Relaxed surfaces of HfTcSb (F-43m)

Miller indices refer to the conventional cell with roughly a = 6.3 Å. A slab's termination, or an adsorbate's site, needn't be the most stable one. Unless it was free, the lattice is the bulk crystal's, which may come from another functional.

A (111) slab (4 Hf, 4 Sb and 4 Tc atoms), relaxed in r2SCAN with the first 6 atoms held:
12
Lattice="4.4822 0 0 -2.2411 3.8817 0 0 0 27.8091" pbc="T T F"
Sb 2.241 1.294 11.16
Tc 0 0 12.075
Hf 0 2.588 12.99
Sb 0 0 14.819
Tc 0 2.588 15.734
Hf 2.241 1.294 16.649
Sb 0 2.588 7.793
Tc 2.241 1.294 8.349
Hf 0 0 9.425
Sb 0 2.588 18.414
Tc 2.241 1.294 19.398
Hf 0 0 20.094

A (110) slab (5 Hf, 5 Sb and 5 Tc atoms), relaxed in r2SCAN:
15
Lattice="4.4822 0 0 0 6.3388 0 0 0 23.9645" pbc="T T F"
Tc 2.241 1.574 7.475
Sb 0 3.12 7.553
Hf 0 0.068 7.746
Hf 2.241 3.059 9.646
Tc 0 4.756 9.652
Sb 2.241 6.336 9.82
Hf 0 0.063 11.982
Tc 2.241 1.658 11.982
Sb 0 3.241 11.982
Sb 2.241 6.336 14.145
Hf 2.241 3.059 14.319
Tc 0 4.756 14.313
Hf 0 0.068 16.219
Sb 0 3.12 16.412
Tc 2.241 1.574 16.49

A (331) slab (14 Hf, 14 Sb and 14 Tc atoms), relaxed in r2SCAN with the first 16 atoms held:
42
Lattice="8.9645 0 0 2.2411 9.7688 0 0 0 25.1796" pbc="T T F"
Sb 4.482 4.113 11.136
Sb 8.964 4.113 11.136
Tc 2.241 2.571 11.499
Tc 6.723 2.571 11.499
Hf 4.482 1.028 11.863
Hf 8.964 1.028 11.863
Sb 2.241 7.712 12.59
Sb 6.723 7.712 12.59
Tc 4.482 6.17 12.953
Tc 8.964 6.17 12.953
Hf 2.241 4.627 13.317
Hf 6.723 4.627 13.317
Sb 2.241 1.542 14.044
Sb 6.723 1.542 14.044
Tc 0 0 14.408
Tc 4.482 0 14.408
Sb 6.813 6.497 8.41
Sb 2.138 6.557 8.415
Tc 8.97 4.684 8.511
Tc 4.466 5.195 8.547
Hf 8.97 2.028 9.069
Hf 2.471 3.612 9.086
Hf 6.49 3.579 9.08
Sb 6.642 0.432 9.719
Sb 2.309 0.401 9.799
Tc 6.747 8.635 9.91
Tc 2.221 8.761 9.912
Hf 4.476 7.122 10.437
Hf 8.965 7.154 10.453
Hf 4.559 8.166 14.846
Hf 8.885 8.135 14.876
Sb 4.497 5.138 15.43
Sb 8.937 5.138 15.451
Tc 6.722 3.569 15.85
Tc 2.235 3.644 15.892
Hf 9.044 2.033 16.011
Hf 4.393 2.113 16.033
Sb 2.233 8.6 16.817
Sb 6.715 8.662 16.91
Tc 4.521 7.117 17.226
Tc 8.916 7.121 17.234
Hf 6.684 5.727 17.409
